Relaxed structures: Fm-3m Co(111) on F-43m InSb(110)

11 cells of Co(111) on 2 of InSb(110), with [2-31] along [001]; the film is strained by +4.9% and −1.7% in the plane and −1.8% along its normal. The learned potential PET-MAD placed the film on the substrate, for up to three pairs of terminations. DFT then relaxed up to 6 Å on each side of the interface, with the rest of the substrate held and the rest of the film rigid, and the same atoms of each slab alone.

The interface (Co66In20Sb20), relaxed in r2SCAN+rVV10:
106
Lattice="0 6.5275 0 -9.2313 0 0 0 0 48" pbc="T T F"
Sb -4.616 5.098 7.446
Sb 0 5.098 7.446
In -6.927 3.734 8.263
In -2.311 3.734 8.263
In -9.225 6.472 9.947
In -4.609 6.472 9.947
Sb -6.917 1.583 10.041
Sb -2.302 1.583 10.041
In -6.923 3.264 12.315
In -2.308 3.264 12.315
Sb -4.616 4.896 12.315
Sb 0 4.896 12.315
In -4.616 0 14.623
In 0 0 14.623
Sb -6.923 1.632 14.623
Sb -2.308 1.632 14.623
In -6.923 3.264 16.931
In -2.308 3.264 16.931
Sb -4.616 4.896 16.931
Sb 0 4.896 16.931
In -4.616 0 19.239
In 0 0 19.239
Sb -6.923 1.632 19.239
Sb -2.308 1.632 19.239
In -6.923 3.264 21.547
In -2.308 3.264 21.547
Sb -4.616 4.896 21.547
Sb 0 4.896 21.547
In -4.616 0 23.855
In 0 0 23.855
Sb -6.923 1.632 23.855
Sb -2.308 1.632 23.855
In -6.99 3.361 26.039
Sb -4.587 4.78 26.022
Sb -0.054 4.94 26.193
In -2.283 3.151 26.266
In -8.97 0.005 28.475
Sb -2.44 1.352 28.501
Sb -6.705 1.975 28.488
In -4.846 6.04 28.458
Co -7.018 3.609 30.608
Co -4.492 4.27 30.605
Co -3.6 0.101 30.67
Co -1.131 0.668 30.676
Co -7.894 1.243 30.666
Co -5.301 1.862 30.661
Co -2.808 2.531 30.695
Co -0.317 3.071 30.651
Co -1.967 4.816 30.688
Co -8.698 5.349 30.738
Co -6.25 5.973 30.656
Co -8.958 0.323 32.63
Co -6.451 0.943 32.607
Co -3.92 1.533 32.62
Co -1.408 2.101 32.622
Co -8.138 2.714 32.591
Co -5.589 3.31 32.595
Co -3.101 3.917 32.626
Co -0.603 4.458 32.635
Co -7.269 5.066 32.642
Co -4.772 5.696 32.594
Co -2.24 6.269 32.618
Co -7.537 0.004 34.628
Co -5.028 0.599 34.624
Co -2.507 1.192 34.632
Co -9.214 1.787 34.63
Co -6.699 2.385 34.616
Co -4.187 2.973 34.628
Co -1.678 3.561 34.637
Co -8.38 4.159 34.629
Co -5.849 4.756 34.625
Co -3.352 5.352 34.628
Co -0.826 5.934 34.636
Co -3.604 0.275 36.629
Co -1.086 0.868 36.629
Co -7.8 1.462 36.629
Co -5.282 2.055 36.629
Co -2.765 2.649 36.629
Co -0.247 3.242 36.629
Co -6.961 3.835 36.629
Co -4.443 4.429 36.629
Co -1.926 5.022 36.629
Co -8.639 5.616 36.629
Co -6.122 6.209 36.629
Co -8.919 0.473 38.615
Co -6.401 1.066 38.615
Co -3.884 1.66 38.615
Co -1.366 2.253 38.615
Co -8.08 2.846 38.615
Co -5.562 3.44 38.615
Co -3.045 4.033 38.615
Co -0.527 4.627 38.615
Co -7.241 5.22 38.615
Co -4.723 5.814 38.615
Co -2.205 6.407 38.615
Co -7.52 0.077 40.601
Co -5.003 0.671 40.601
Co -2.485 1.264 40.601
Co -9.199 1.857 40.601
Co -6.681 2.451 40.601
Co -4.163 3.044 40.601
Co -1.646 3.638 40.601
Co -8.36 4.231 40.601
Co -5.842 4.824 40.601
Co -3.324 5.418 40.601
Co -0.807 6.011 40.601

The strained slab of Fm-3m Co(111) alone (Co66), relaxed in r2SCAN+rVV10:
66
Lattice="0 6.5275 0 -9.2313 0 0 0 0 23.04" pbc="T T F"
Co -3.671 0.072 6.572
Co -1.154 0.665 6.572
Co -7.867 1.259 6.572
Co -5.35 1.852 6.572
Co -2.832 2.445 6.572
Co -0.314 3.039 6.572
Co -7.028 3.632 6.572
Co -4.511 4.226 6.572
Co -1.993 4.819 6.572
Co -8.707 5.413 6.572
Co -6.189 6.006 6.572
Co -8.98 0.305 8.495
Co -6.462 0.898 8.495
Co -3.945 1.492 8.495
Co -1.427 2.085 8.495
Co -8.141 2.678 8.495
Co -5.623 3.272 8.495
Co -3.106 3.865 8.495
Co -0.588 4.459 8.495
Co -7.302 5.052 8.495
Co -4.784 5.645 8.495
Co -2.266 6.239 8.495
Co -5.049 0.523 10.517
Co -2.531 1.116 10.517
Co -0.013 1.71 10.517
Co -6.727 2.303 10.517
Co -4.209 2.897 10.517
Co -1.692 3.49 10.517
Co -8.405 4.083 10.517
Co -5.888 4.677 10.517
Co -3.37 5.27 10.517
Co -0.853 5.864 10.517
Co -7.566 6.457 10.517
Co -3.645 0.141 12.513
Co -1.128 0.735 12.513
Co -7.841 1.328 12.513
Co -5.324 1.922 12.513
Co -2.806 2.515 12.513
Co -0.288 3.108 12.513
Co -7.002 3.702 12.513
Co -4.485 4.295 12.513
Co -1.967 4.889 12.513
Co -8.681 5.482 12.513
Co -6.163 6.076 12.513
Co -8.96 0.339 14.499
Co -6.443 0.933 14.499
Co -3.925 1.526 14.499
Co -1.407 2.119 14.499
Co -8.121 2.713 14.499
Co -5.604 3.306 14.499
Co -3.086 3.9 14.499
Co -0.568 4.493 14.499
Co -7.282 5.087 14.499
Co -4.764 5.68 14.499
Co -2.247 6.273 14.499
Co -5.044 0.537 16.486
Co -2.526 1.13 16.486
Co -0.009 1.724 16.486
Co -6.723 2.317 16.486
Co -4.205 2.911 16.486
Co -1.687 3.504 16.486
Co -8.401 4.098 16.486
Co -5.883 4.691 16.486
Co -3.366 5.284 16.486
Co -0.848 5.878 16.486
Co -7.562 6.471 16.486
